Relaxed structures from a DFT study of these cases:
- the reaction O-H* + MoF6 → O-MoF5* + HF at a full inhibitor layer of bis(dimethylamino)dimethylsilane (bound by SiMe2(NMe2)2 + H* → SiC4H12N* + C2H7N; 2.1 per nm²), less one molecule per cell, on amorphous SiO2 with 4.1 OH per nm²
- the reaction MoF6 → MoF5* + F* at a full inhibitor layer of bis(dimethylamino)dimethylsilane (bound by SiMe2(NMe2)2 + H* → SiC4H12N* + C2H7N; 2.1 per nm²), less one molecule per cell, on amorphous SiO2 with 4.1 OH per nm²
- MoF6 adsorbed on a full inhibitor layer of bis(dimethylamino)dimethylsilane (bound by SiMe2(NMe2)2 + H* → SiC4H12N* + C2H7N; 2.1 per nm²), less one molecule per cell, on amorphous SiO2 with 4.1 OH per nm²
- the reaction O-[C4H12NSi]* + MoF6 → O-MoF5* + [C4H12NSi]F at a full inhibitor layer of bis(dimethylamino)dimethylsilane (bound by SiMe2(NMe2)2 + H* → SiC4H12N* + C2H7N; 2.1 per nm²), less one molecule per cell, on amorphous SiO2 with 4.1 OH per nm²
- the reaction O-H* + MoF6 → O-MoF5* + HF at a full inhibitor layer of bis(dimethylamino)dimethylsilane (bound by SiMe2(NMe2)2 + H* → SiC4H12N* + C2H7N; 2.1 per nm²) on amorphous SiO2 with 4.1 OH per nm²
- the reaction MoF6 → MoF5* + F* at a full inhibitor layer of bis(dimethylamino)dimethylsilane (bound by SiMe2(NMe2)2 + H* → SiC4H12N* + C2H7N; 2.1 per nm²) on amorphous SiO2 with 4.1 OH per nm²
- MoF6 adsorbed on a full inhibitor layer of bis(dimethylamino)dimethylsilane (bound by SiMe2(NMe2)2 + H* → SiC4H12N* + C2H7N; 2.1 per nm²) on amorphous SiO2 with 4.1 OH per nm²
- the reaction O-[C4H12NSi]* + MoF6 → O-MoF5* + [C4H12NSi]F at a full inhibitor layer of bis(dimethylamino)dimethylsilane (bound by SiMe2(NMe2)2 + H* → SiC4H12N* + C2H7N; 2.1 per nm²) on amorphous SiO2 with 4.1 OH per nm²

They can include metastable forms and reference structures, such as a clean host or a free molecule. Learned potentials proposed many of the starting structures, and made any amorphous part.

A slab (C12F6H45MoN3O60Si32), relaxed in r2SCAN+rVV10 with the first 34 atoms held:
159
Lattice="12.0481 0 0 -0.1842 12.0409 0 0 0 27.5" pbc="T T F"
H 6.495 8.504 6
H 1.397 2.37 6.221
H 5.891 4.253 6.189
H 11.44 11.547 6.235
O 0.269 11.591 6.618
O 0.771 2.226 6.933
O 8.161 3.645 7.092
H 10.633 4.226 7.212
Si 6.606 3.958 7.436
Si 6.571 8.685 7.449
Si 0.771 0.764 7.654
O 7.192 10.182 7.743
H 2.94 4.14 7.884
Si 9.444 3.98 8.027
O 5.941 2.668 8.148
O 7.549 7.546 8.092
O 5.076 8.57 8.086
O 2.237 0.405 8.21
O 6.488 5.182 8.481
O 9.145 0.083 8.704
O 11.695 0.874 8.784
O 9.067 5.368 8.81
O 3.884 10.753 8.875
O 9.703 2.679 8.951
Si 7.654 6.183 8.968
Si 7.948 10.878 9
Si 3.326 0.06 9.347
Si 10.2 1.178 9.301
Si 4.285 9.267 9.312
O 8.806 9.659 9.647
O 2.968 8.441 9.835
O 6.863 11.426 10.101
O 5.329 9.28 10.562
O 2.308 11.819 10.685
Si 3.009 4.294 9.334
O 3.013 5.89 9.464
O 4.473 1.162 9.661
Si 5.365 2.514 9.666
O 4.378 3.741 9.991
O 1.797 3.604 10.165
O 7.31 6.462 10.518
Si 2.854 7.022 10.573
O 6.539 2.626 10.793
O 10.347 1.097 10.905
Si 9.188 9.473 11.214
O 1.417 6.797 11.289
O 10.672 10.019 11.45
O 11.734 3.254 11.588
O 4.142 7.033 11.573
Si 1.3 3.315 11.685
O 9.012 7.965 11.74
Si 7.093 11.489 11.705
O 9.047 3.158 11.814
Si 4.983 8.395 11.916
O 7.961 0.853 12.03
Si 10.457 2.338 11.956
Si 7.604 2.426 12.003
Si 7.681 7.062 11.964
Si 2.005 0.298 12.131
O 8.15 10.341 12.109
O 1.987 1.932 12.226
O 0.307 11.852 12.325
O 6.413 7.94 12.525
O 1.688 4.583 12.656
Si 1.155 6.125 12.747
Si 11.433 10.609 12.743
O 5.842 11.337 12.72
O 3.996 9.246 12.87
O 8.011 5.909 13.025
O 0.32 9.38 13.223
O 11.677 6.17 13.3
O 2.732 11.608 13.258
O 10.748 1.774 13.437
H 4.93 5.739 13.44
O 7.051 2.737 13.494
O 1.918 7.169 13.753
O 10.354 11.19 13.823
Si 3.357 10.274 13.95
H 5.13 4.1 14.046
C 4.784 5.101 14.312
Si 1.132 8.501 14.315
H 7.844 10.17 14.267
Si 5.921 11.304 14.376
Si 10.258 0.638 14.471
H 3.707 5.057 14.491
Si 8.503 5.753 14.567
O 8.701 0.944 14.755
Si 7.352 1.844 14.849
O 9.18 4.308 14.803
O 6.153 0.768 14.944
Si 11.263 6.549 14.852
O 9.677 6.849 14.866
O 2.274 9.491 14.878
O 7.11 10.33 14.871
O 4.532 10.718 14.945
O 0.002 7.923 15.319
H 8.739 3.781 15.497
O 7.263 6.028 15.553
H 5.354 8.201 15.749
O 11.763 5.384 15.824
Si 5.654 5.78 15.793
O 11.07 0.702 15.86
H 1.564 0.834 16.037
O 7.434 2.783 16.148
H 4.07 3.341 16.216
H 10.396 9.474 16.199
H 3.869 7.428 16.302
H 6.7 3.45 16.445
C 4.958 7.394 16.372
H 2.591 11.638 16.453
H 8.982 10.469 16.575
C 1.901 0.148 16.813
H 1.543 3.273 16.887
C 9.98 10.183 16.915
N 5.633 4.507 17.023
H 11.955 2.675 17.085
Si 11.027 11.698 17.136
C 4.417 3.706 17.183
H 2.229 6.224 17.236
N 0.661 11.267 17.168
Si 0.054 5.11 17.421
H 5.241 7.627 17.4
F 7.317 12.008 17.419
C 0.644 3.362 17.502
H 1.917 9.644 17.59
F 4.934 0.406 17.705
H 2.242 0.74 17.678
H 3.609 4.276 17.66
H 9.242 6.737 17.714
H 4.632 2.838 17.811
H 8.976 4.182 17.919
C 1.383 6.311 17.922
H 1.048 7.347 17.881
H 9.846 9.669 17.871
C 1.109 10.22 18.059
H 7.019 5.565 18.208
H 10.795 7.43 18.191
F 5.717 10.104 18.241
C 6.16 4.906 18.334
H 0.29 9.538 18.293
N 10.699 5.341 18.387
C 10.072 6.648 18.432
H 0.899 3.044 18.515
H 9.701 0.996 18.559
C 10.682 0.533 18.693
H 10.289 3.312 18.721
C 9.77 4.267 18.674
Mo 6.103 11.818 18.785
H 6.482 4.021 18.89
H 5.402 5.431 18.928
H 1.743 6.108 18.933
H 11.391 1.304 18.997
H 1.502 10.624 19.005
F 6.674 1.503 19.318
H 9.674 6.854 19.433
H 10.411 11.856 19.513
H 9.285 4.434 19.644
F 7.451 11.175 19.869
F 4.906 11.653 20.174

A slab (C12F6H45MoN3O60Si32), relaxed in r2SCAN+rVV10 with the first 34 atoms held:
159
Lattice="12.0481 0 0 -0.1842 12.0409 0 0 0 27.5" pbc="T T F"
H 6.495 8.504 6
H 1.397 2.37 6.221
H 5.891 4.253 6.189
H 11.44 11.547 6.235
O 0.269 11.591 6.618
O 0.771 2.226 6.933
O 8.161 3.645 7.092
H 10.633 4.226 7.212
Si 6.606 3.958 7.436
Si 6.571 8.685 7.449
Si 0.771 0.764 7.654
O 7.192 10.182 7.743
H 2.94 4.14 7.884
Si 9.444 3.98 8.027
O 5.941 2.668 8.148
O 7.549 7.546 8.092
O 5.076 8.57 8.086
O 2.237 0.405 8.21
O 6.488 5.182 8.481
O 9.145 0.083 8.704
O 11.695 0.874 8.784
O 9.067 5.368 8.81
O 3.884 10.753 8.875
O 9.703 2.679 8.951
Si 7.654 6.183 8.968
Si 7.948 10.878 9
Si 3.326 0.06 9.347
Si 10.2 1.178 9.301
Si 4.285 9.267 9.312
O 8.806 9.659 9.647
O 2.968 8.441 9.835
O 6.863 11.426 10.101
O 5.329 9.28 10.562
O 2.308 11.819 10.685
Si 3.008 4.293 9.334
O 3.014 5.89 9.464
O 4.473 1.162 9.66
Si 5.365 2.514 9.667
O 4.378 3.741 9.992
O 1.795 3.604 10.166
O 7.31 6.461 10.518
Si 2.854 7.022 10.572
O 6.538 2.624 10.797
O 10.348 1.097 10.904
Si 9.186 9.47 11.214
O 1.418 6.8 11.288
O 10.672 10.012 11.446
O 11.732 3.253 11.592
O 4.141 7.034 11.575
Si 1.298 3.316 11.685
O 9.01 7.963 11.743
Si 7.093 11.49 11.705
O 9.046 3.157 11.818
Si 4.981 8.397 11.916
O 7.97 0.851 12.025
Si 10.456 2.335 11.958
Si 7.605 2.422 12.005
Si 7.678 7.059 11.966
Si 2.002 0.299 12.129
O 8.146 10.337 12.109
O 1.985 1.932 12.227
O 0.303 11.852 12.316
O 6.411 7.94 12.526
O 1.685 4.584 12.655
Si 1.153 6.127 12.744
Si 11.438 10.602 12.735
O 5.842 11.351 12.722
O 3.996 9.249 12.872
O 8.005 5.907 13.028
O 0.333 9.379 13.212
O 11.673 6.179 13.289
O 2.723 11.607 13.259
O 10.746 1.766 13.438
O 7.051 2.721 13.499
H 4.901 5.812 13.492
O 1.917 7.167 13.754
O 10.361 11.177 13.818
H 5.13 4.152 14.023
Si 3.352 10.275 13.951
H 7.812 10.13 14.217
C 4.775 5.136 14.337
Si 1.133 8.501 14.313
Si 5.921 11.302 14.378
Si 10.262 0.623 14.467
H 3.702 5.069 14.532
Si 8.51 5.733 14.565
O 8.703 0.919 14.754
O 9.2 4.289 14.774
Si 11.266 6.549 14.843
O 7.107 10.314 14.849
Si 7.362 1.829 14.853
O 9.677 6.836 14.871
O 2.272 9.49 14.883
O 4.526 10.727 14.942
O 6.16 0.759 14.967
O -0.006 7.93 15.311
H 8.776 3.761 15.478
O 7.28 5.981 15.568
O 11.787 5.382 15.802
Si 5.671 5.757 15.828
H 5.349 8.176 15.793
O 11.07 0.687 15.858
H 1.544 0.806 16.113
H 4.118 3.287 16.132
O 7.472 2.767 16.151
H 10.302 9.499 16.158
H 6.736 3.428 16.449
C 5.041 7.373 16.469
H 3.954 7.413 16.555
H 8.907 10.496 16.603
H 2.545 11.594 16.553
C 1.86 0.121 16.9
H 1.522 3.245 16.893
C 9.913 10.19 16.907
N 5.631 4.458 17.026
H 11.921 2.68 17.06
C 4.442 3.606 17.123
Si 10.972 11.692 17.149
H 2.286 6.116 17.233
N 0.601 11.258 17.249
Si 0.068 5.114 17.404
H 5.466 7.606 17.448
C 0.615 3.352 17.492
H 3.61 4.119 17.621
F 6.708 11.461 17.563
H 4.68 2.711 17.703
H 1.837 9.634 17.712
H 2.194 0.715 17.766
H 8.917 4.422 17.79
H 9.36 6.903 17.759
H 1.148 7.33 17.788
H 9.798 9.646 17.848
F 4.455 10.091 17.761
C 1.43 6.282 17.892
C 1.022 10.216 18.158
H 6.946 5.522 18.287
H 10.938 7.473 18.317
C 6.11 4.825 18.363
N 10.719 5.384 18.368
H 0.194 9.541 18.381
H 9.53 0.899 18.509
H 0.845 3.028 18.509
H 10.152 3.366 18.485
C 9.711 4.359 18.547
C 10.166 6.721 18.487
F 4.748 0.494 18.564
C 10.55 0.536 18.67
H 6.455 3.934 18.896
H 1.758 6.114 18.92
Mo 5.544 11.008 18.915
H 11.179 1.379 18.956
H 5.317 5.297 18.957
H 1.399 10.625 19.108
F 6.525 9.473 19.216
H 9.237 4.457 19.531
H 9.752 6.882 19.49
H 10.336 11.882 19.514
F 6.598 11.937 20.102
F 4.403 10.576 20.298

A slab (C12F6H45MoN3O60Si32), relaxed in r2SCAN+rVV10 with the first 34 atoms held:
159
Lattice="12.0481 0 0 -0.1842 12.0409 0 0 0 27.5" pbc="T T F"
H 6.495 8.504 6
H 1.397 2.37 6.221
H 5.891 4.253 6.189
H 11.44 11.547 6.235
O 0.269 11.591 6.618
O 0.771 2.226 6.933
O 8.161 3.645 7.092
H 10.633 4.226 7.212
Si 6.606 3.958 7.436
Si 6.571 8.685 7.449
Si 0.771 0.764 7.654
O 7.192 10.182 7.743
H 2.94 4.14 7.884
Si 9.444 3.98 8.027
O 5.941 2.668 8.148
O 7.549 7.546 8.092
O 5.076 8.57 8.086
O 2.237 0.405 8.21
O 6.488 5.182 8.481
O 9.145 0.083 8.704
O 11.695 0.874 8.784
O 9.067 5.368 8.81
O 3.884 10.753 8.875
O 9.703 2.679 8.951
Si 7.654 6.183 8.968
Si 7.948 10.878 9
Si 3.326 0.06 9.347
Si 10.2 1.178 9.301
Si 4.285 9.267 9.312
O 8.806 9.659 9.647
O 2.968 8.441 9.835
O 6.863 11.426 10.101
O 5.329 9.28 10.562
O 2.308 11.819 10.685
Si 3.009 4.293 9.334
O 3.018 5.89 9.461
O 4.474 1.161 9.66
Si 5.366 2.513 9.668
O 4.376 3.738 9.992
O 1.794 3.608 10.166
O 7.308 6.461 10.518
Si 2.857 7.02 10.571
O 6.535 2.623 10.802
O 10.347 1.098 10.904
Si 9.188 9.468 11.212
O 1.42 6.795 11.284
O 10.676 10.006 11.44
O 11.728 3.257 11.59
O 4.144 7.031 11.573
Si 1.294 3.317 11.684
O 9.01 7.96 11.741
Si 7.098 11.487 11.707
O 9.042 3.155 11.824
Si 4.98 8.396 11.914
O 7.97 0.85 12.026
Si 10.454 2.336 11.958
Si 7.601 2.419 12.013
Si 7.675 7.063 11.966
Si 2 0.299 12.128
O 8.153 10.337 12.109
O 1.978 1.932 12.224
O 0.304 11.844 12.316
O 6.411 7.947 12.525
O 1.684 4.581 12.658
Si 1.154 6.125 12.741
Si 11.441 10.593 12.732
O 5.855 11.344 12.735
O 3.99 9.25 12.861
O 7.991 5.916 13.035
O 0.334 9.368 13.208
O 11.673 6.185 13.283
O 2.725 11.612 13.259
O 10.753 1.761 13.433
O 7.046 2.711 13.509
H 4.816 5.977 13.655
O 1.922 7.161 13.752
O 10.363 11.166 13.815
Si 3.353 10.277 13.942
H 5.083 4.291 14.078
Si 1.138 8.495 14.31
H 7.839 10.142 14.289
Si 5.926 11.295 14.391
Si 10.276 0.615 14.463
C 4.733 5.251 14.464
Si 8.513 5.74 14.565
O 9.203 4.294 14.747
H 3.67 5.161 14.7
O 8.718 0.911 14.756
Si 11.266 6.55 14.84
Si 7.376 1.822 14.862
O 9.681 6.843 14.869
O 2.277 9.487 14.874
O 7.103 10.308 14.888
O 4.526 10.72 14.936
O 6.174 0.75 14.989
O 0.005 7.922 15.314
H 8.798 3.765 15.461
O 7.303 5.987 15.591
O 11.108 0.677 15.84
O 11.774 5.372 15.789
Si 5.709 5.791 15.938
H 5.318 8.205 15.953
H 1.662 0.771 16.115
O 7.504 2.766 16.154
H 4.177 3.299 16.158
H 10.372 9.487 16.204
H 1.661 3.263 16.46
H 6.779 3.432 16.465
H 2.63 11.524 16.536
H 8.974 10.492 16.616
C 5.166 7.4 16.679
H 0.087 2.602 16.845
C 1.95 0.056 16.884
C 9.976 10.192 16.935
H 4.117 7.413 16.977
N 5.691 4.443 17.082
H 2.372 6.101 17.089
Si 11.049 11.691 17.136
C 0.856 3.288 17.2
C 4.512 3.573 17.157
N 0.668 11.201 17.184
Si 0.216 5.016 17.327
H 9.019 4.764 17.621
H 5.772 7.649 17.554
H 1.904 9.561 17.585
F 7.286 11.987 17.614
H 4.771 2.654 17.69
H 10.085 3.355 17.665
H 3.681 4.052 17.69
F 5.06 10.607 17.728
H 2.278 0.619 17.774
C 1.555 6.211 17.807
H 1.228 7.25 17.759
H 9.855 9.667 17.887
C 1.063 10.101 18.037
H 1.252 2.917 18.146
C 9.8 4.258 18.206
H 0.235 9.403 18.169
C 6.19 4.746 18.428
N 10.946 5.122 18.423
H 7.028 5.442 18.374
H 9.688 0.942 18.538
H 9.867 6.954 18.492
C 10.718 0.592 18.655
H 1.954 6.015 18.804
F 7.248 9.675 18.813
H 11.353 1.456 18.856
H 6.536 3.828 18.913
H 1.393 10.444 19.03
Mo 6.272 11.23 18.954
F 5.468 0.744 19.092
H 5.408 5.194 19.054
C 10.579 6.358 19.086
H 9.356 3.952 19.161
H 11.46 6.969 19.28
H 10.56 11.983 19.534
H 10.102 6.143 20.05
F 7.474 11.873 20.189
F 5.282 10.484 20.317

A slab (C12F6H45MoN3O60Si32), relaxed in r2SCAN+rVV10 with the first 34 atoms held:
159
Lattice="12.0481 0 0 -0.1842 12.0409 0 0 0 27.5" pbc="T T F"
H 6.495 8.504 6
H 1.397 2.37 6.221
H 5.891 4.253 6.189
H 11.44 11.547 6.235
O 0.269 11.591 6.618
O 0.771 2.226 6.933
O 8.161 3.645 7.092
H 10.633 4.226 7.212
Si 6.606 3.958 7.436
Si 6.571 8.685 7.449
Si 0.771 0.764 7.654
O 7.192 10.182 7.743
H 2.94 4.14 7.884
Si 9.444 3.98 8.027
O 5.941 2.668 8.148
O 7.549 7.546 8.092
O 5.076 8.57 8.086
O 2.237 0.405 8.21
O 6.488 5.182 8.481
O 9.145 0.083 8.704
O 11.695 0.874 8.784
O 9.067 5.368 8.81
O 3.884 10.753 8.875
O 9.703 2.679 8.951
Si 7.654 6.183 8.968
Si 7.948 10.878 9
Si 3.326 0.06 9.347
Si 10.2 1.178 9.301
Si 4.285 9.267 9.312
O 8.806 9.659 9.647
O 2.968 8.441 9.835
O 6.863 11.426 10.101
O 5.329 9.28 10.562
O 2.308 11.819 10.685
Si 3.009 4.293 9.334
O 3.014 5.89 9.464
O 4.473 1.162 9.661
Si 5.366 2.514 9.667
O 4.378 3.741 9.992
O 1.797 3.604 10.165
O 7.31 6.462 10.518
Si 2.854 7.021 10.573
O 6.54 2.626 10.793
O 10.348 1.097 10.905
Si 9.187 9.473 11.214
O 1.418 6.797 11.289
O 10.67 10.02 11.448
O 11.734 3.255 11.589
O 4.143 7.033 11.573
Si 1.3 3.316 11.685
O 9.012 7.965 11.74
Si 7.091 11.489 11.706
O 9.047 3.157 11.817
Si 4.983 8.395 11.916
O 7.962 0.852 12.029
Si 10.458 2.337 11.956
Si 7.604 2.425 12.005
Si 7.681 7.061 11.965
Si 2.005 0.299 12.13
O 8.148 10.339 12.11
O 1.987 1.932 12.226
O 0.307 11.851 12.324
O 6.413 7.941 12.525
O 1.689 4.582 12.656
Si 1.157 6.125 12.747
Si 11.435 10.607 12.74
O 5.841 11.337 12.722
O 3.994 9.245 12.87
O 8.011 5.909 13.026
O 0.323 9.378 13.218
O 11.68 6.171 13.301
O 2.731 11.609 13.258
O 10.753 1.772 13.436
O 7.05 2.735 13.495
H 4.894 5.765 13.466
O 1.922 7.169 13.752
O 10.36 11.187 13.825
Si 3.358 10.275 13.949
H 5.14 4.12 14.04
H 7.818 10.14 14.234
C 4.777 5.108 14.328
Si 1.134 8.501 14.31
Si 5.921 11.304 14.38
Si 10.257 0.636 14.468
H 3.704 5.037 14.525
Si 8.502 5.755 14.569
O 8.702 0.944 14.752
O 9.182 4.313 14.809
O 6.153 0.768 14.946
Si 7.353 1.843 14.852
Si 11.264 6.551 14.852
O 9.678 6.852 14.865
O 2.27 9.495 14.877
O 7.115 10.333 14.864
O 4.53 10.718 14.945
O 0.003 7.927 15.317
H 8.727 3.778 15.491
O 7.263 6.033 15.554
H 5.321 8.194 15.749
O 11.765 5.389 15.826
Si 5.657 5.779 15.808
O 11.07 0.699 15.86
H 1.552 0.829 16.025
O 7.443 2.789 16.144
H 4.093 3.321 16.22
H 10.413 9.478 16.197
H 3.875 7.41 16.383
C 4.966 7.39 16.4
H 6.706 3.454 16.452
H 2.581 11.632 16.45
H 8.985 10.458 16.567
C 1.899 0.155 16.807
H 1.543 3.278 16.884
C 9.985 10.179 16.913
N 5.648 4.498 17.029
H 11.954 2.68 17.086
Si 11.006 11.706 17.142
C 4.436 3.687 17.188
H 2.236 6.213 17.238
N 0.66 11.292 17.204
Si 0.057 5.114 17.423
H 5.297 7.642 17.409
F 7.335 12.019 17.413
C 0.646 3.366 17.502
H 1.908 9.655 17.582
H 2.255 0.759 17.657
H 3.624 4.251 17.665
H 9.256 6.749 17.711
F 4.94 0.374 17.761
H 4.659 2.82 17.815
H 8.984 4.186 17.907
C 1.388 6.312 17.921
H 1.058 7.35 17.87
H 9.849 9.664 17.867
C 1.116 10.232 18.074
H 7.035 5.55 18.22
H 10.806 7.435 18.205
C 6.173 4.894 18.343
H 0.294 9.559 18.323
F 5.769 10.072 18.252
N 10.703 5.345 18.391
C 10.079 6.654 18.435
H 0.903 3.048 18.514
H 9.687 0.993 18.564
C 10.672 0.538 18.7
H 10.288 3.317 18.724
C 9.77 4.272 18.671
Mo 6.152 11.787 18.811
H 6.489 4.007 18.898
H 5.415 5.423 18.934
H 1.744 6.116 18.935
H 11.377 1.312 18.998
H 1.536 10.63 19.009
F 6.714 1.479 19.346
H 9.671 6.857 19.433
H 10.405 11.86 19.519
H 9.276 4.441 19.635
F 7.546 11.147 19.852
F 4.994 11.576 20.23

A slab (C12H45N3O60Si32), relaxed in r2SCAN+rVV10 with the first 34 atoms held:
152
Lattice="12.0481 0 0 -0.1842 12.0409 0 0 0 27.5" pbc="T T F"
H 6.495 8.504 6
H 1.397 2.37 6.221
H 5.891 4.253 6.189
H 11.44 11.547 6.235
O 0.269 11.591 6.618
O 0.771 2.226 6.933
O 8.161 3.645 7.092
H 10.633 4.226 7.212
Si 6.606 3.958 7.436
Si 6.571 8.685 7.449
Si 0.771 0.764 7.654
O 7.192 10.182 7.743
H 2.94 4.14 7.884
Si 9.444 3.98 8.027
O 5.941 2.668 8.148
O 7.549 7.546 8.092
O 5.076 8.57 8.086
O 2.237 0.405 8.21
O 6.488 5.182 8.481
O 9.145 0.083 8.704
O 11.695 0.874 8.784
O 9.067 5.368 8.81
O 3.884 10.753 8.875
O 9.703 2.679 8.951
Si 7.654 6.183 8.968
Si 7.948 10.878 9
Si 3.326 0.06 9.347
Si 10.2 1.178 9.301
Si 4.285 9.267 9.312
O 8.806 9.659 9.647
O 2.968 8.441 9.835
O 6.863 11.426 10.101
O 5.329 9.28 10.562
O 2.308 11.819 10.685
Si 3.018 4.309 9.331
O 3.01 5.902 9.484
O 4.473 1.165 9.663
Si 5.365 2.518 9.666
O 4.385 3.75 9.989
O 1.803 3.615 10.149
O 7.322 6.463 10.522
Si 2.839 7.031 10.598
O 6.555 2.64 10.781
O 10.347 1.083 10.899
Si 9.189 9.492 11.222
O 1.405 6.791 11.324
O 10.659 10.058 11.492
O 11.753 3.257 11.553
O 4.125 7.047 11.602
Si 1.323 3.324 11.67
O 9.016 7.98 11.741
Si 7.092 11.5 11.707
O 9.077 3.168 11.838
Si 10.494 2.325 11.924
Si 4.971 8.411 11.925
O 7.977 0.866 12.008
Si 7.612 2.429 11.993
Si 7.673 7.092 11.964
Si 2.012 0.306 12.129
O 8.148 10.356 12.113
O 2.008 1.939 12.191
O 0.306 11.883 12.326
O 6.411 7.971 12.514
O 1.71 4.575 12.656
O 5.85 11.379 12.732
Si 1.167 6.113 12.793
Si 11.444 10.641 12.778
O 4.005 9.276 12.884
O 7.975 5.963 13.056
O 0.344 9.41 13.223
O 2.736 11.617 13.253
O 10.767 1.806 13.413
O 11.713 6.084 13.421
O 7.089 2.772 13.483
H 9.352 3.888 13.632
H 4.888 5.35 13.822
O 1.927 7.186 13.768
O 10.414 11.238 13.902
Si 3.366 10.3 13.97
Si 1.141 8.521 14.321
H 7.936 10.324 14.368
Si 5.941 11.344 14.391
Si 10.306 0.707 14.51
O 9.306 4.248 14.527
Si 8.546 5.688 14.552
O 8.737 0.984 14.754
H 2.777 1.602 14.819
H 1.076 2.111 14.834
H 4.914 3.882 14.792
C 4.711 4.953 14.826
Si 7.39 1.894 14.854
O 2.282 9.51 14.892
O 7.126 10.369 14.885
O 4.544 10.769 14.95
O 6.201 0.805 14.959
H 3.65 5.092 15.049
Si 11.28 6.539 14.954
O 9.679 6.79 14.955
H 5.662 8.061 14.998
O -0.012 7.957 15.302
C 1.958 1.954 15.456
O 7.373 5.646 15.639
O 11.118 0.93 15.858
H 2.26 2.93 15.858
O 11.783 5.477 16.046
C 5.455 7.687 16.003
H 7.608 3.711 16.128
Si 5.757 5.862 16.062
O 7.305 2.795 16.173
H 4.415 7.922 16.243
H 11.695 10.184 16.267
N 1.682 0.986 16.498
H 6.097 8.26 16.674
H 3.701 0.449 16.761
Si 0.133 0.469 17.03
H 4.693 3.395 17.056
H 9.963 3.765 17.067
C -0.106 10.662 17.216
C 2.831 0.747 17.355
H 0.849 10.25 17.545
H 1.105 3.289 17.626
H 2.266 4.618 17.56
N 5.486 5.255 17.636
H 8.633 4.72 17.746
Si -0.001 5.532 17.693
H 1.542 7.434 17.654
H 3.106 1.641 17.932
C 5.053 3.906 17.948
H 11.179 10.359 17.937
C 9.599 4.249 17.975
C 1.33 4.281 18.016
H -0.064 7.995 18.111
H 2.441 11.983 18.065
C 0.653 7.185 18.239
H 5.868 3.302 18.366
N 10.54 5.244 18.45
C 11.614 1.219 18.638
H 11.458 2.295 18.579
H 6.28 6.967 18.568
H 9.412 3.469 18.725
H 4.237 3.93 18.681
C 5.926 5.967 18.82
H 10.676 0.758 18.955
H 1.502 4.186 19.092
H 6.744 5.438 19.329
H 0.959 7.153 19.288
H 0.304 1.034 19.425
H 9.116 6.443 19.436
H 5.104 6.071 19.54
C 10.069 5.932 19.633
H 10.787 6.68 19.964
H 9.9 5.234 20.464
